Relaxed structures from a DFT study of an O vacancy holding one H in amorphous In-Ga-Zn oxide (In:Ga:Zn = 1:3:2)

They can include metastable forms and reference structures, such as a clean host or a free molecule. Learned potentials proposed many of the starting structures, and made any amorphous part.

A periodic cell (Ga36HIn12O95Zn24, charge +1), relaxed in HSE06:
168
Lattice="12.777 0 0 0 12.777 0 0 0 12.777" pbc="T T T"
O 7.471 0.777 0.057
O 0.362 9.547 0.173
O 2.707 7.245 0.287
O 10.382 1.163 0.363
Ga 6.837 2.524 0.397
O 8.806 11.206 0.358
O 0.654 12.651 0.368
O 5.181 8.384 0.718
Ga 2.408 5.259 0.753
O 3.657 0.912 1.001
O 3.118 10.105 1.013
O 1.49 3.066 1.125
Zn 1.301 10.969 1.084
O 9.874 6.404 1.219
Ga 7.403 12.171 1.245
Zn 8.345 5.176 1.341
O 5.801 11.345 1.269
In 11.794 5.697 1.412
Zn 1.707 1.025 1.532
Ga 6.837 7.878 1.526
O 6.672 6.054 1.609
Ga 3.507 8.429 1.596
O 3.833 4.71 1.744
Zn 4.199 2.754 1.828
O 1.037 5.71 1.943
Zn 11.394 0.574 1.967
O 6.188 2.564 2.108
In 9.58 10.16 2.244
O 11.287 11.412 2.222
In 4.038 11.878 2.259
O 11.514 3.942 2.595
O 7.999 8.925 2.591
Ga 0.474 3.313 2.657
O 8.615 3.906 2.771
O 1.971 12.03 2.772
O 0.24 1.457 2.856
O 8.106 11.821 2.918
In 5.026 5.886 3.008
O 3.315 7.42 3.083
O 10.138 1.286 3.299
O 11.14 9.003 3.257
Ga 10.098 3.064 3.404
Ga 7.055 3.292 3.546
O 6.001 7.768 3.542
O 3.419 2.389 3.659
O 3.809 10.255 3.653
O 5.282 12.712 3.738
Ga 11.865 10.642 3.796
In 1.536 6.339 3.946
O 12.136 6.42 4.07
O 1.087 4.075 4.209
Ga 6.707 11.716 4.156
O 6.013 4.598 4.294
Zn 9.326 0.065 4.432
Zn 1.004 0.759 4.438
Ga 7.476 8.568 4.442
Zn 4.472 8.658 4.365
Ga 2.373 11.036 4.456
O 0.652 10.368 4.636
Ga 2.851 3.722 4.736
Ga 10.889 7.856 4.708
Zn 4.249 1.115 4.87
O 3.414 5.455 4.902
O 10.58 11.405 4.947
O 7.743 2.381 4.972
O 9.198 8.825 5.095
O 6.626 10.154 5.147
O 10.353 3.598 5.186
Ga 11.53 5.072 5.239
O 2.555 0.007 5.341
O 7.695 12.512 5.539
O 10.217 6.345 5.587
O 1.565 7.349 5.77
O 12.609 1.36 5.88
Zn 6.341 5.164 6.047
O 7.251 7.307 6.024
Ga 8.813 3.296 6.197
O 4.524 8.144 6.202
Zn 0.78 9.073 6.174
Ga 10.069 10.15 6.192
O 5.271 1.937 6.29
O 11.457 8.845 6.314
O 2.73 10.42 6.273
Ga 6.926 1.178 6.514
O 2.473 3.138 6.456
Ga 0.662 2.838 6.654
O 12.52 4.446 6.669
Ga 8.841 6.594 6.709
O 8.118 4.871 6.816
In 3.193 6.504 6.817
Ga 7.024 10.951 6.888
Ga 2.49 12.107 7.16
Ga 6.023 7.792 7.312
Ga 12.057 0.421 7.404
O 8.29 2.03 7.434
Ga 3.856 9.53 7.438
O 8.739 10.54 7.409
O 5.236 5.872 7.511
Zn 3.999 2.582 7.589
O 6.381 12.476 7.744
O 5.84 9.692 7.799
O 11.189 11.498 7.791
O 0.785 12.145 7.777
O 3.259 0.786 8.107
O 0.712 9.2 8.141
O 9.458 7.377 8.229
Zn 0.295 5.177 8.323
Zn 11.286 8.137 8.302
O 10.809 1.325 8.44
O 0.482 2.126 8.369
O 3.186 8.1 8.362
O 2.118 5.792 8.59
O 3.515 11.022 8.616
Ga 12.67 10.72 8.781
Zn 4.802 12.533 8.834
Ga 1.476 7.679 9.04
O 6.593 7.492 9.105
Zn 8.947 1.543 9.158
O 12.472 6.851 9.204
In 9.696 11.121 9.227
O 4.41 3.561 9.255
Ga 5.744 5.768 9.34
Zn 1.895 1.323 9.353
H 8.74 8.861 9.446
Ga 11.686 2.492 9.544
Zn 8.449 6.658 9.693
O 11.239 9.661 9.683
Zn 6.15 9.432 9.769
O 12.481 4.131 9.883
O 7.372 5.052 9.865
O 8.36 9.594 9.956
Zn 3.054 4.892 10.134
O 7.194 2.224 10.23
O 0.782 11.425 10.305
O 9.875 3.025 10.382
In 2.617 10.311 10.377
O 8.848 12.672 10.393
O 5.01 0.736 10.548
Ga 5.373 2.6 10.466
Ga 8.181 3.71 10.747
O 4.583 5.931 10.695
O 1.686 8.451 10.709
O 4.451 9.159 10.821
In 11.665 5.72 10.921
Zn 6.891 0.118 10.973
O 12.393 1.571 11.019
O 2.36 1.789 11.125
O 9.738 6.446 11.104
O 6.497 10.945 11.172
O 11.095 11.65 11.518
Ga 12.717 12.581 11.503
Zn 4.317 7.453 11.729
O 3.397 11.693 11.71
O 1.992 4.82 11.775
Ga 3.628 0.721 11.913
In 0.791 3.119 11.91
In 11.299 9.557 11.906
Zn 7.961 9.878 11.896
Ga 9.65 12.637 12.14
O 5.28 2.845 12.266
Zn 10.31 2.914 12.421
Ga 1.113 7.973 12.385
O 11.726 4.219 12.539
O 12.415 6.908 12.451
In 4.895 10.387 12.453
O 8.259 3.663 12.63
Ga 9.628 7.575 12.59
O 7.86 8.157 12.696

A periodic cell (Ga36HIn12O95Zn24, charge +1), relaxed in r2SCAN:
168
Lattice="12.777 0 0 0 12.777 0 0 0 12.777" pbc="T T T"
O 0.28 9.545 0.229
O 10.345 1.193 0.35
Ga 6.821 2.51 0.317
O 2.772 7.297 0.336
O 8.816 11.211 0.348
O 0.528 12.659 0.41
Ga 2.438 5.356 0.758
O 5.17 8.469 0.803
O 3.007 10.111 0.847
O 3.638 0.963 1.045
O 1.472 3.044 1.12
Zn 1.195 10.981 1.138
Ga 7.416 12.184 1.213
Zn 8.313 5.15 1.322
O 9.871 6.397 1.263
O 5.793 11.388 1.286
Zn 1.687 1.029 1.459
In 11.756 5.658 1.638
O 6.646 6.034 1.61
Ga 6.799 7.872 1.583
O 3.827 4.694 1.741
Ga 3.524 8.595 1.752
Zn 11.426 0.533 1.893
Zn 4.165 2.757 1.882
O 1.042 5.734 1.939
O 6.174 2.553 2.04
In 9.575 10.139 2.249
O 11.303 11.378 2.211
In 3.998 11.929 2.206
O 11.514 3.825 2.606
O 7.988 8.914 2.612
Ga 0.493 3.245 2.674
O 8.623 3.864 2.741
O 1.944 11.974 2.755
O 0.257 1.396 2.857
O 8.096 11.82 2.898
In 5.002 5.867 3.043
O 3.314 7.385 3.105
O 11.17 8.956 3.217
O 10.156 1.2 3.262
Ga 10.076 2.973 3.394
O 3.724 10.079 3.432
Ga 7.05 3.254 3.505
O 6.016 7.729 3.571
O 3.416 2.366 3.688
Ga 11.874 10.603 3.793
O 5.192 12.617 3.799
In 1.541 6.326 3.95
O 12.089 6.351 3.983
Ga 6.685 11.67 4.111
O 1.083 4.066 4.206
O 6.011 4.538 4.295
Zn 9.326 0.014 4.418
Zn 4.527 8.668 4.403
Ga 2.377 10.965 4.397
Zn 0.954 0.724 4.463
Ga 7.503 8.542 4.468
O 0.672 10.268 4.605
Ga 10.826 7.856 4.688
Ga 2.841 3.705 4.756
Zn 4.21 1.082 4.909
O 7.743 2.298 4.914
O 3.445 5.428 4.919
O 9.223 8.94 5.027
O 10.653 11.427 4.983
O 6.538 10.104 5.103
O 10.351 3.532 5.172
Ga 11.488 5.041 5.227
O 2.514 12.74 5.302
O 10.126 6.303 5.467
O 7.691 12.442 5.505
O 1.521 7.276 5.806
O 12.56 1.347 5.899
O 7.318 7.321 6.044
Zn 6.27 5.044 6.079
Ga 8.806 3.216 6.164
O 4.519 8.108 6.199
Zn 0.753 9.017 6.166
Ga 10.106 10.177 6.243
O 2.793 10.396 6.2
O 5.266 1.95 6.28
O 11.456 8.802 6.29
Ga 6.915 1.131 6.475
O 2.436 3.139 6.469
Ga 0.622 2.819 6.686
O 12.474 4.444 6.691
Ga 8.844 6.461 6.745
O 8.072 4.771 6.779
In 3.204 6.468 6.847
Ga 6.983 10.923 6.836
Ga 2.423 12.072 7.127
Ga 6.039 7.8 7.278
Ga 11.947 0.329 7.359
O 8.312 1.938 7.393
Ga 3.856 9.522 7.448
O 8.658 10.419 7.389
O 5.274 5.86 7.539
Zn 3.969 2.577 7.57
O 0.68 12.038 7.656
O 6.352 12.461 7.682
O 5.797 9.72 7.781
O 11.061 11.416 7.808
O 3.194 0.776 8.048
O 0.676 9.169 8.126
O 9.631 7.164 8.193
Zn 0.32 5.184 8.331
Zn 11.326 8.091 8.293
O 10.824 1.329 8.444
O 0.528 2.143 8.411
O 3.184 8.09 8.364
O 2.137 5.781 8.622
O 3.446 11.031 8.582
Zn 4.761 12.519 8.734
Ga 12.629 10.694 8.792
O 6.556 7.593 9.067
Ga 1.494 7.703 9.073
Zn 8.959 1.548 9.157
O 4.36 3.558 9.223
O 12.516 6.845 9.278
In 9.531 10.873 9.266
Zn 1.978 1.414 9.389
Ga 5.854 5.865 9.384
Ga 11.727 2.499 9.532
O 11.268 9.616 9.718
Zn 8.503 7.295 9.752
Zn 6.226 9.468 9.772
O 12.539 4.139 9.921
O 7.531 5.324 9.887
O 8.383 9.343 10.118
O 7.27 2.404 10.163
Zn 3.11 4.923 10.15
Ga 5.448 2.613 10.322
O 0.772 11.489 10.283
O 8.806 12.655 10.334
O 5.098 0.756 10.36
O 9.93 3.098 10.381
In 2.649 10.442 10.433
Ga 8.258 3.901 10.687
O 4.649 5.955 10.732
O 1.683 8.571 10.711
O 4.456 9.187 10.82
Zn 6.882 0.088 10.876
In 11.596 5.699 10.905
O 12.389 1.625 11.057
O 9.754 6.558 11.135
O 2.409 1.86 11.155
O 6.491 10.971 11.165
O 11.063 11.711 11.499
Ga 12.697 12.63 11.49
O 3.502 11.87 11.706
O 2.01 4.915 11.784
Zn 4.369 7.492 11.78
Ga 3.822 0.928 11.92
In 0.814 3.198 11.897
In 11.218 9.662 11.898
Zn 7.943 9.885 11.906
Ga 9.586 12.691 12.095
O 5.191 2.592 12.174
Zn 10.353 2.938 12.403
Ga 1.282 8.135 12.423
In 4.899 10.427 12.446
O 12.545 6.942 12.503
O 8.2 3.709 12.591
O 11.711 4.313 12.582
Ga 9.552 7.592 12.658
H 11.88 7.62 12.731
O 7.493 0.768 12.757
O 7.811 8.165 12.756

A periodic cell (Ga36HIn12O95Zn24, charge +1), relaxed in HSE06:
168
Lattice="12.777 0 0 0 12.777 0 0 0 12.777" pbc="T T T"
O 0.282 9.529 0.222
Ga 6.81 2.508 0.322
O 2.78 7.297 0.314
O 10.34 1.184 0.35
O 8.814 11.215 0.35
O 0.55 12.642 0.403
Ga 2.443 5.377 0.753
O 5.184 8.468 0.794
O 3.018 10.086 0.828
O 3.643 0.95 1.046
O 1.447 3.006 1.139
Zn 1.223 10.968 1.11
O 9.907 6.381 1.246
Ga 7.408 12.177 1.209
Zn 8.323 5.15 1.321
O 5.787 11.382 1.269
Zn 1.687 0.997 1.488
In 11.774 5.623 1.626
O 6.661 6.051 1.603
Ga 6.812 7.882 1.574
O 3.829 4.701 1.723
Ga 3.543 8.587 1.742
Zn 11.391 0.53 1.918
Zn 4.159 2.757 1.885
O 1.045 5.759 1.931
O 6.172 2.579 2.044
In 9.566 10.137 2.233
O 11.269 11.375 2.232
In 4.01 11.914 2.197
O 11.509 3.806 2.602
O 7.992 8.92 2.614
Ga 0.476 3.203 2.689
O 1.975 11.959 2.729
O 8.617 3.882 2.758
O 0.243 1.362 2.887
O 8.081 11.815 2.891
In 5.017 5.868 3
O 3.329 7.359 3.077
O 11.143 8.954 3.223
O 10.131 1.217 3.277
Ga 10.062 2.987 3.41
O 3.707 10.055 3.42
Ga 7.039 3.28 3.511
O 6.015 7.732 3.561
O 3.422 2.386 3.695
Ga 11.851 10.59 3.801
O 5.178 12.588 3.796
In 1.543 6.314 3.945
O 12.093 6.336 3.992
Ga 6.684 11.674 4.114
O 1.076 4.063 4.189
O 6.002 4.575 4.284
Zn 9.324 0.003 4.419
Zn 4.5 8.633 4.389
Ga 2.374 10.968 4.381
Zn 0.907 0.716 4.516
Ga 7.488 8.539 4.463
O 0.66 10.3 4.598
Ga 10.832 7.836 4.681
Ga 2.821 3.705 4.765
Zn 4.199 1.075 4.89
O 7.723 2.334 4.923
O 3.408 5.426 4.943
O 9.207 8.879 5.044
O 10.621 11.397 4.984
O 6.564 10.112 5.107
O 10.345 3.54 5.183
Ga 11.494 5.036 5.24
O 2.495 12.734 5.291
O 10.142 6.297 5.479
O 7.679 12.462 5.496
O 1.537 7.304 5.77
O 12.531 1.355 5.938
O 7.298 7.304 6.042
Zn 6.296 5.121 6.058
Ga 8.793 3.232 6.171
O 4.518 8.116 6.198
Zn 0.744 9.027 6.154
Ga 10.073 10.135 6.217
O 2.798 10.408 6.188
O 5.253 1.915 6.278
O 11.45 8.807 6.269
Ga 6.911 1.137 6.477
O 2.415 3.108 6.463
Ga 0.61 2.815 6.716
O 12.488 4.447 6.695
Ga 8.851 6.481 6.737
O 8.081 4.793 6.781
In 3.194 6.488 6.84
Ga 6.988 10.927 6.836
Ga 2.418 12.071 7.116
Ga 6.031 7.807 7.28
Ga 11.951 0.351 7.416
O 8.303 1.948 7.39
Ga 3.855 9.531 7.433
O 8.671 10.442 7.383
O 5.271 5.882 7.543
Zn 3.962 2.564 7.56
O 0.685 12.048 7.663
O 6.362 12.457 7.68
O 5.798 9.722 7.773
O 11.073 11.45 7.858
O 3.189 0.763 8.045
O 0.644 9.17 8.119
O 9.63 7.203 8.175
Zn 0.323 5.194 8.342
O 3.163 8.107 8.338
Zn 11.338 8.104 8.306
O 0.513 2.127 8.432
O 10.813 1.364 8.467
O 2.14 5.799 8.613
O 3.446 11.028 8.573
Zn 4.763 12.522 8.724
Ga 12.629 10.706 8.799
O 6.571 7.604 9.06
Ga 1.488 7.719 9.067
Zn 8.946 1.56 9.162
O 4.348 3.527 9.225
O 12.524 6.85 9.288
In 9.542 10.878 9.261
Zn 1.972 1.382 9.392
Ga 5.873 5.884 9.377
Ga 11.719 2.511 9.561
Zn 8.523 7.305 9.748
O 11.273 9.628 9.731
Zn 6.232 9.473 9.765
O 12.528 4.148 9.92
O 7.537 5.334 9.9
Zn 3.123 4.922 10.139
O 8.397 9.36 10.11
O 7.267 2.42 10.162
Ga 5.446 2.597 10.321
O 0.783 11.502 10.282
O 8.814 12.647 10.345
O 5.108 0.743 10.362
O 9.922 3.115 10.403
In 2.66 10.455 10.421
Ga 8.248 3.908 10.702
O 4.659 5.959 10.712
O 1.696 8.593 10.697
O 4.459 9.194 10.813
Zn 6.886 0.073 10.898
In 11.613 5.7 10.915
O 12.389 1.634 11.079
O 9.786 6.571 11.13
O 2.403 1.835 11.159
O 6.495 10.956 11.176
O 11.079 11.705 11.517
Ga 12.703 12.633 11.497
O 3.513 11.861 11.699
O 2.03 4.882 11.793
Zn 4.375 7.495 11.762
Ga 3.822 0.92 11.925
In 0.835 3.181 11.918
In 11.232 9.66 11.894
Zn 7.96 9.881 11.901
Ga 9.599 12.677 12.097
O 5.189 2.574 12.168
Zn 10.369 2.926 12.393
Ga 1.297 8.142 12.403
In 4.897 10.421 12.436
O 12.57 6.943 12.484
O 8.179 3.711 12.598
O 11.732 4.307 12.579
Ga 9.579 7.587 12.658
O 7.476 0.768 12.772
H 11.921 7.612 12.754
O 7.844 8.168 12.767

A periodic cell (Ga36HIn12O95Zn24, charge +1), relaxed in r2SCAN:
168
Lattice="12.777 0 0 0 12.777 0 0 0 12.777" pbc="T T T"
O 9.97 9.041 0.075
O 10.397 1.2 0.299
Ga 6.772 2.503 0.288
O 2.802 7.221 0.259
O 0.474 9.504 0.266
O 8.771 11.321 0.404
O 0.548 12.645 0.413
Ga 2.373 5.177 0.758
O 5.305 8.567 0.89
O 3.119 10.121 1.033
O 3.581 0.967 1.077
O 1.424 3.205 1.081
Zn 1.3 10.992 1.175
O 9.732 6.281 1.304
O 5.764 11.533 1.281
Ga 7.41 12.267 1.286
Zn 8.199 5.056 1.376
In 11.725 5.762 1.427
Zn 1.664 1.073 1.457
Ga 3.564 8.421 1.557
O 6.571 6.013 1.669
O 3.762 4.644 1.813
O 0.998 5.938 1.818
Ga 6.695 7.832 1.836
Zn 11.415 0.531 1.882
Zn 4.162 2.713 1.925
O 6.147 2.518 2.022
In 9.707 9.994 2.018
O 11.305 11.398 2.233
In 4.003 11.931 2.307
Ga 0.418 3.323 2.638
O 11.474 3.977 2.608
O 8.038 8.866 2.567
O 8.566 3.771 2.736
O 0.25 1.482 2.815
O 1.913 12.037 2.834
O 8.076 11.853 2.95
In 4.933 5.815 3.131
O 3.341 7.443 3.083
O 11.206 8.981 3.241
O 10.181 1.221 3.252
Ga 10.088 2.996 3.363
Ga 7.015 3.151 3.517
O 3.339 2.323 3.703
O 6.028 7.717 3.665
O 3.816 10.295 3.699
Ga 11.836 10.65 3.83
O 5.256 12.759 3.816
In 1.507 6.404 3.896
O 12.114 6.434 4.049
O 1.095 4.183 4.103
Ga 6.677 11.715 4.158
O 5.961 4.43 4.298
Zn 1.018 0.729 4.383
Zn 4.495 8.705 4.39
Zn 9.323 12.766 4.37
Ga 7.542 8.602 4.504
Ga 2.349 11.009 4.506
Ga 2.802 3.73 4.703
Ga 10.847 7.872 4.698
O 0.633 10.33 4.667
O 7.744 2.233 4.925
O 3.452 5.441 4.881
Zn 4.194 1.105 4.963
O 9.261 8.996 5.025
O 10.343 3.537 5.149
O 6.549 10.125 5.123
O 10.692 11.502 5.08
Ga 11.469 5.067 5.183
O 10.076 6.309 5.409
O 2.514 12.76 5.399
O 7.709 12.426 5.573
O 1.564 7.32 5.778
O 12.603 1.282 5.88
Ga 8.816 3.184 6.146
Zn 6.163 4.797 6.124
O 7.344 7.412 6.068
O 4.489 8.136 6.214
Zn 0.776 9.037 6.19
O 5.294 2.033 6.288
O 11.457 8.799 6.33
Ga 10.101 10.197 6.273
O 2.67 10.379 6.326
O 2.406 3.137 6.407
Ga 6.912 1.128 6.499
O 12.462 4.428 6.628
Ga 0.598 2.794 6.658
O 8.018 4.732 6.713
Ga 8.791 6.415 6.689
In 3.198 6.466 6.828
Ga 6.974 10.935 6.865
Ga 2.38 12.074 7.215
Ga 11.895 0.252 7.288
Ga 6.021 7.819 7.254
O 8.308 1.947 7.412
O 8.642 10.394 7.437
Zn 3.916 2.555 7.529
O 5.239 5.798 7.488
Ga 3.822 9.517 7.51
O 6.307 12.474 7.698
O 5.776 9.735 7.818
O 11.057 11.348 7.828
O 0.662 12.122 7.859
O 3.192 0.775 8.089
O 9.602 7.05 8.165
Zn 11.271 8.01 8.212
O 0.736 9.177 8.169
Zn 0.276 5.121 8.305
O 10.833 1.301 8.377
O 0.558 2.284 8.423
O 3.207 8.043 8.426
O 2.094 5.739 8.568
O 3.404 11.024 8.662
Ga 12.61 10.649 8.797
Zn 4.739 12.484 8.784
O 6.494 7.561 9.048
Ga 1.47 7.649 9.058
Zn 8.952 1.483 9.153
O 4.273 3.442 9.224
O 12.49 6.829 9.197
Ga 5.796 5.827 9.326
In 9.512 10.801 9.311
Zn 1.978 1.496 9.39
Ga 11.695 2.484 9.484
Zn 8.449 7.214 9.686
O 11.236 9.509 9.693
O 7.459 5.267 9.84
Zn 6.243 9.443 9.813
O 12.427 4.154 9.917
O 7.209 2.35 10.143
Zn 3.034 4.792 10.082
O 8.357 9.235 10.159
Ga 5.394 2.536 10.328
O 9.865 3.006 10.346
O 8.797 12.602 10.338
O 5.078 0.669 10.44
O 0.647 11.222 10.449
In 2.606 10.391 10.508
Ga 8.202 3.847 10.633
O 4.534 5.896 10.609
O 1.795 8.338 10.787
O 4.435 9.248 10.827
In 11.575 5.78 10.889
Zn 6.871 0.012 10.951
O 12.398 1.571 10.974
O 9.65 6.492 11.1
O 2.369 1.832 11.191
Zn 3.827 7.5 11.232
O 6.577 10.867 11.26
O 11.045 11.641 11.514
Ga 12.657 12.605 11.513
O 1.954 4.897 11.733
In 0.725 3.195 11.842
In 11.652 9.598 11.751
O 3.449 11.814 11.787
Zn 8.203 9.907 11.934
Ga 3.769 0.874 11.96
Ga 9.596 12.675 12.105
O 5.136 2.593 12.173
Zn 10.254 2.959 12.382
O 12.252 7.101 12.386
O 11.652 4.3 12.538
Ga 1.139 7.865 12.499
In 4.939 10.409 12.515
O 8.154 3.707 12.555
Ga 9.262 7.329 12.669
H 7.699 7.805 12.683
O 7.496 0.803 12.756

A periodic cell (Ga36HIn12O95Zn24, charge +1), relaxed in HSE06:
168
Lattice="12.777 0 0 0 12.777 0 0 0 12.777" pbc="T T T"
O 10.054 9.046 0.08
O 2.782 7.208 0.248
O 0.464 9.486 0.246
O 10.366 1.181 0.306
Ga 6.767 2.486 0.293
O 8.76 11.288 0.393
O 0.563 12.628 0.404
Ga 2.367 5.159 0.764
O 5.306 8.548 0.872
O 3.123 10.089 1.029
O 3.585 0.942 1.08
O 1.422 3.184 1.094
Zn 1.316 10.972 1.149
O 9.761 6.27 1.278
O 5.753 11.502 1.269
Ga 7.398 12.232 1.275
Zn 8.206 5.064 1.364
In 11.745 5.709 1.384
Zn 1.666 1.03 1.496
Ga 3.567 8.392 1.537
O 6.587 6.042 1.655
O 3.779 4.642 1.787
O 1.002 5.896 1.845
Ga 6.696 7.853 1.844
Zn 11.379 0.532 1.901
Zn 4.167 2.701 1.921
O 6.157 2.543 2.029
In 9.729 9.969 1.999
O 11.278 11.394 2.247
In 4.003 11.894 2.299
Ga 0.425 3.309 2.649
O 11.484 3.968 2.605
O 8.047 8.881 2.561
O 8.573 3.798 2.746
O 0.245 1.469 2.834
O 1.928 12.019 2.807
O 8.053 11.874 2.944
In 4.936 5.813 3.094
O 3.355 7.413 3.06
O 10.173 1.246 3.273
O 11.193 8.976 3.253
Ga 10.086 3.019 3.377
Ga 7.019 3.186 3.521
O 3.359 2.346 3.705
O 6.032 7.732 3.658
O 3.791 10.276 3.7
Ga 11.816 10.641 3.837
O 5.23 12.723 3.804
In 1.51 6.38 3.907
O 1.098 4.167 4.113
O 12.137 6.434 4.104
Ga 6.672 11.725 4.159
O 5.984 4.489 4.287
Zn 0.963 0.733 4.426
Zn 4.47 8.681 4.379
Zn 9.313 12.762 4.357
Ga 7.537 8.607 4.504
Ga 2.337 11.017 4.495
Ga 2.802 3.728 4.717
Ga 10.858 7.861 4.707
O 0.619 10.357 4.665
Zn 4.179 1.087 4.939
O 7.727 2.276 4.936
O 3.444 5.439 4.89
O 9.251 8.951 5.049
O 6.572 10.138 5.127
O 10.658 11.48 5.067
O 10.339 3.552 5.16
Ga 11.472 5.07 5.21
O 10.082 6.308 5.416
O 2.481 12.758 5.388
O 7.691 12.448 5.566
O 1.598 7.344 5.752
O 12.577 1.292 5.92
Zn 6.223 4.948 6.088
O 7.319 7.385 6.061
Ga 8.805 3.205 6.153
O 4.492 8.149 6.214
Zn 0.776 9.043 6.178
O 5.275 1.97 6.282
O 11.456 8.809 6.323
Ga 10.087 10.182 6.262
O 2.666 10.394 6.323
O 2.397 3.116 6.407
Ga 6.91 1.137 6.506
O 12.467 4.425 6.642
Ga 0.596 2.795 6.683
O 8.043 4.76 6.734
Ga 8.806 6.446 6.69
In 3.203 6.486 6.823
Ga 6.98 10.95 6.863
Ga 2.368 12.075 7.207
Ga 11.892 0.268 7.333
Ga 6.019 7.845 7.256
O 8.309 1.956 7.408
O 8.647 10.413 7.431
Zn 3.923 2.542 7.515
O 5.24 5.83 7.497
Ga 3.816 9.529 7.5
O 6.33 12.473 7.717
O 5.772 9.747 7.809
O 11.057 11.364 7.836
O 0.661 12.129 7.871
O 3.191 0.759 8.078
O 9.604 7.101 8.153
Zn 11.289 8.03 8.222
O 0.71 9.175 8.161
Zn 0.281 5.133 8.313
O 10.829 1.313 8.411
O 0.557 2.276 8.442
O 3.191 8.06 8.404
O 2.099 5.758 8.556
O 3.398 11.02 8.661
Ga 12.607 10.658 8.794
Zn 4.739 12.485 8.772
O 6.51 7.586 9.041
Ga 1.467 7.658 9.048
Zn 8.938 1.501 9.162
O 4.233 3.39 9.239
O 12.494 6.834 9.206
Ga 5.817 5.863 9.325
In 9.509 10.813 9.301
Zn 1.998 1.494 9.384
Ga 11.695 2.494 9.502
Zn 8.471 7.237 9.688
O 11.236 9.538 9.699
Zn 6.238 9.45 9.809
O 12.418 4.161 9.908
O 7.465 5.295 9.863
O 7.188 2.377 10.132
Zn 3.043 4.794 10.068
O 8.377 9.259 10.154
Ga 5.377 2.514 10.338
O 9.845 3.023 10.35
O 8.788 12.594 10.34
O 5.075 0.648 10.447
In 2.608 10.389 10.495
O 0.645 11.225 10.453
Ga 8.18 3.856 10.642
O 4.539 5.903 10.584
O 1.789 8.347 10.773
O 4.422 9.241 10.826
In 11.585 5.767 10.886
O 12.386 1.592 11.001
Zn 6.862 12.757 10.962
O 9.684 6.512 11.095
O 2.351 1.785 11.201
Zn 3.828 7.492 11.242
O 6.565 10.838 11.269
O 11.054 11.679 11.506
Ga 12.671 12.627 11.514
O 1.974 4.855 11.74
In 11.674 9.676 11.73
O 3.446 11.789 11.786
In 0.743 3.175 11.861
Ga 3.759 0.849 11.969
Zn 8.173 9.848 11.952
Ga 9.579 12.656 12.106
O 5.134 2.565 12.179
Zn 10.254 2.929 12.359
O 12.291 7.019 12.404
O 11.661 4.263 12.521
Ga 1.13 7.858 12.472
In 4.925 10.39 12.508
O 8.134 3.697 12.556
Ga 9.34 7.351 12.664
H 7.77 7.906 12.658
O 7.478 0.78 12.763
